Relaxed structures from a DFT study of these cases:
- an inhibitor layer of 1-octanethiol (bound by OctSH → C8H17S* + ½ H2) on bare W(110)
- a full inhibitor layer of 1-octanethiol (bound by OctSH → C8H17S* + ½ H2) on bare W(110)

They can include metastable forms and reference structures, such as a clean host or a free molecule. Learned potentials proposed many of the starting structures, and made any amorphous part.

A slab (C64H136S8W84), relaxed in r2SCAN+rVV10 with the first 42 atoms held:
292
Lattice="12.9382 0 0 -5.9863 11.47 0 0 0 32.5" pbc="T T F"
W 3.862 0.273 6
W 11.586 0.819 6
W 6.373 1.365 6
W 1.159 1.912 6
W 8.883 2.458 6
W 3.669 3.004 6
W -1.545 3.55 6
W 6.179 4.096 6
W 0.965 4.643 6
W 8.69 5.189 6
W 3.476 5.735 6
W -1.738 6.281 6
W 5.986 6.827 6
W 0.772 7.374 6
W 8.497 7.92 6
W 3.283 8.466 6
W -1.931 9.012 6
W 5.793 9.558 6
W 0.579 10.104 6
W -4.635 10.651 6
W 3.09 11.197 6
W 0 0 8.235
W 7.724 0.546 8.235
W 2.51 1.092 8.235
W 10.235 1.639 8.235
W 5.021 2.185 8.235
W -0.193 2.731 8.235
W 7.531 3.277 8.235
W 2.317 3.823 8.235
W 10.042 4.37 8.235
W 4.828 4.916 8.235
W -0.386 5.462 8.235
W 7.338 6.008 8.235
W 2.124 6.554 8.235
W -3.09 7.101 8.235
W 4.635 7.647 8.235
W -0.579 8.193 8.235
W 7.145 8.739 8.235
W 1.931 9.285 8.235
W -3.283 9.832 8.235
W 4.441 10.378 8.235
W -0.772 10.924 8.235
W 3.866 0.27 10.464
W 11.585 0.821 10.473
W 6.384 1.369 10.485
W 1.154 1.921 10.453
W 8.889 2.476 10.471
W 3.679 3.006 10.454
W -1.54 3.549 10.465
W 6.18 4.094 10.49
W 0.969 4.649 10.471
W 8.69 5.174 10.491
W 3.478 5.745 10.464
W -1.743 6.289 10.471
W 5.996 6.827 10.464
W 0.783 7.377 10.471
W 8.49 7.918 10.47
W 3.283 8.47 10.472
W -1.928 9.004 10.486
W 5.787 9.571 10.465
W 0.569 10.105 10.454
W -4.622 10.652 10.459
W 3.077 11.201 10.481
W 7.711 0.536 12.611
W 5.019 2.16 12.63
W -0.188 2.729 12.635
W 2.334 3.83 12.63
W -0.363 5.451 12.641
W 7.334 6.037 12.648
W 2.136 6.566 12.643
W 4.629 7.664 12.645
W -3.296 9.841 12.628
W 0.009 0.016 12.651
W 2.512 1.105 12.654
W 10.251 1.64 12.653
W 10.06 4.371 12.676
W 4.829 4.932 12.667
W -3.073 7.106 12.696
W -0.562 8.181 12.669
W 7.156 8.759 12.663
W 1.929 9.312 12.672
W 4.439 10.389 12.65
W -0.763 10.946 12.668
W 7.532 3.291 12.789
S 11.346 0.341 14.483
S 5.608 3.547 14.521
S 0.752 4.171 14.466
S 3.028 8.034 14.473
S -2.571 11.312 14.508
S 7.707 7.446 14.632
S 8.804 4.205 14.737
S -1.877 7.967 14.689
H 9.691 2.148 15.721
H -1.043 5.902 15.702
H 0.659 2.174 15.814
H 3.785 2.66 15.82
H 5.584 7.239 15.816
H -4.55 11.022 15.814
H 1.445 6.855 15.873
H -3.513 9.578 15.925
H 5.271 9.839 15.869
H 7.956 2.355 16.001
C 4.856 2.742 16.028
C 8.924 2.865 16.018
H -0.8 3.179 16.028
C 0.294 3.19 15.996
H 3.079 6.149 15.957
C -1.74 6.683 16.016
C 6.608 6.926 16.037
C 2.507 7.081 16.002
C -3.529 10.667 15.991
H 3.792 10.823 16.028
C 4.886 10.852 16.023
H 5.282 1.735 16.064
H 6.65 5.835 16.054
H -2.74 6.244 16.082
H 1.995 3.858 17.13
H 12.535 0.056 17.204
C 0.903 3.819 17.234
H 4.687 4.527 17.217
C 11.44 0.042 17.264
H 2.976 0.79 17.334
H 11.126 1.092 17.296
C 5.167 3.541 17.277
H 6.246 3.732 17.325
H 0.569 4.861 17.31
C -1.35 7.362 17.319
H 8.259 7.361 17.324
C 7.173 7.525 17.312
H -0.281 7.612 17.308
C 2.787 7.879 17.26
H 3.829 8.219 17.253
H 7.039 8.615 17.303
H 2.167 8.784 17.263
H -1.86 10.934 17.308
C -2.932 11.168 17.287
C 9.19 3.515 17.365
H 10.243 3.82 17.426
H 8.613 4.448 17.43
H -1.877 8.322 17.389
H 9.363 1.689 18.518
H 0.929 2.049 18.471
H 7.762 2.398 18.526
H 3.645 2.655 18.524
C 4.729 2.822 18.549
C 0.526 3.07 18.509
H -1.188 5.56 18.512
H 3.166 6.17 18.515
H -2.766 6.313 18.546
H 1.497 6.698 18.525
C 2.53 7.066 18.526
H -3.491 9.461 18.482
H 5.372 9.773 18.537
C -3.603 10.552 18.513
H -4.684 10.74 18.477
C 5.014 10.811 18.546
H 5.183 1.823 18.574
C 8.831 2.646 18.565
H -0.566 2.958 18.551
H 6.722 5.84 18.563
C -1.691 6.535 18.553
C 6.578 6.927 18.579
H 5.492 7.087 18.601
H 3.918 10.748 18.569
C 11.492 0.037 19.81
H 12.587 0.106 19.789
H 11.132 1.073 19.818
C 5.096 3.575 19.821
C 1.001 3.768 19.778
H 6.176 3.771 19.824
H 2.092 3.89 19.752
H 4.615 4.562 19.816
H 0.591 4.785 19.802
H 8.296 7.366 19.794
C 7.206 7.499 19.843
C 2.786 7.854 19.805
H 3.809 8.25 19.792
H 2.126 8.732 19.83
H -1.947 10.957 19.826
C -3.037 11.093 19.819
H 2.785 0.707 19.861
C 9.149 3.35 19.876
H 10.227 3.562 19.918
H 8.658 4.335 19.882
C -1.331 7.243 19.852
H -0.249 7.426 19.883
H -1.801 8.236 19.863
H 7.043 8.584 19.876
H 1.031 2.024 21.044
H -0.493 2.885 21.047
C 0.596 3.033 21.049
H 3.246 6.151 21.037
H -3.446 9.365 21.039
H -4.725 10.556 21.044
H 9.207 1.588 21.114
H 5.201 1.84 21.092
H 7.657 2.403 21.107
H 3.637 2.624 21.085
C 8.74 2.58 21.123
C 4.716 2.826 21.091
H -1.305 5.47 21.075
H 6.887 5.783 21.097
H -2.838 6.312 21.073
C -1.752 6.473 21.096
H 1.563 6.622 21.079
C 6.679 6.86 21.119
C 2.583 7.027 21.067
H 5.584 6.95 21.147
H 5.445 9.777 21.088
C -3.633 10.446 21.062
H 3.969 10.717 21.095
C 5.064 10.807 21.088
H 12.6 0.145 22.347
C 0.997 3.753 22.33
H 2.083 3.915 22.34
H 0.55 4.755 22.339
H 3.853 8.205 22.347
C 11.508 0.04 22.359
H 2.692 0.639 22.384
H 11.116 1.066 22.371
C 9.12 3.31 22.404
H 10.205 3.484 22.411
C 5.079 3.571 22.367
H 6.158 3.776 22.377
H 8.663 4.311 22.4
H 4.592 4.556 22.366
C -1.371 7.168 22.396
H -0.283 7.318 22.425
H 8.36 7.378 22.36
C 7.266 7.461 22.388
C 2.832 7.803 22.353
H -1.811 8.174 22.414
H 7.053 8.538 22.414
H 2.167 8.676 22.389
H -1.996 10.935 22.376
C -3.09 11.03 22.36
H 5.192 1.84 23.636
H 1.017 1.998 23.57
H 3.621 2.604 23.612
C 4.696 2.818 23.634
H -0.507 2.851 23.57
C 0.579 3.004 23.589
H -1.375 5.395 23.608
H 6.987 5.739 23.64
H 3.278 6.078 23.554
H -2.895 6.255 23.605
C -1.809 6.402 23.637
H 1.605 6.57 23.615
C 2.628 6.96 23.606
H -3.452 9.307 23.591
H 5.48 9.763 23.606
C -3.674 10.38 23.606
H -4.767 10.453 23.571
H 4 10.691 23.638
C 5.093 10.789 23.63
H 9.171 1.581 23.676
H 7.636 2.418 23.676
C 8.72 2.579 23.677
C 6.74 6.807 23.659
H 5.644 6.856 23.66
C 11.545 0.012 24.903
H 12.635 0.087 24.935
C 9.13 3.332 24.936
C 5.043 3.577 24.909
C 0.974 3.712 24.877
H 2.055 3.867 24.926
H 4.547 4.551 24.933
H 0.5 4.695 24.948
C -1.419 7.094 24.936
C 7.284 7.436 24.934
C 2.898 7.723 24.895
H 3.93 8.083 24.931
C -3.159 10.995 24.9
H 2.571 0.586 24.959
H 11.147 1.028 24.966
H 10.214 3.479 24.966
H 6.118 3.758 24.98
H 8.669 4.323 24.968
H -0.335 7.222 25.002
H 8.375 7.37 24.973
H -1.869 8.088 25.001
H 7.02 8.496 24.995
H 2.245 8.596 24.977
H -2.071 10.918 24.965
H 8.84 2.797 25.842
H 4.738 3.025 25.801
H 0.679 3.136 25.757
H -1.742 6.524 25.81
H 6.889 6.942 25.825
H 2.732 7.097 25.774
H -3.582 10.5 25.777
H 5.235 10.942 25.795
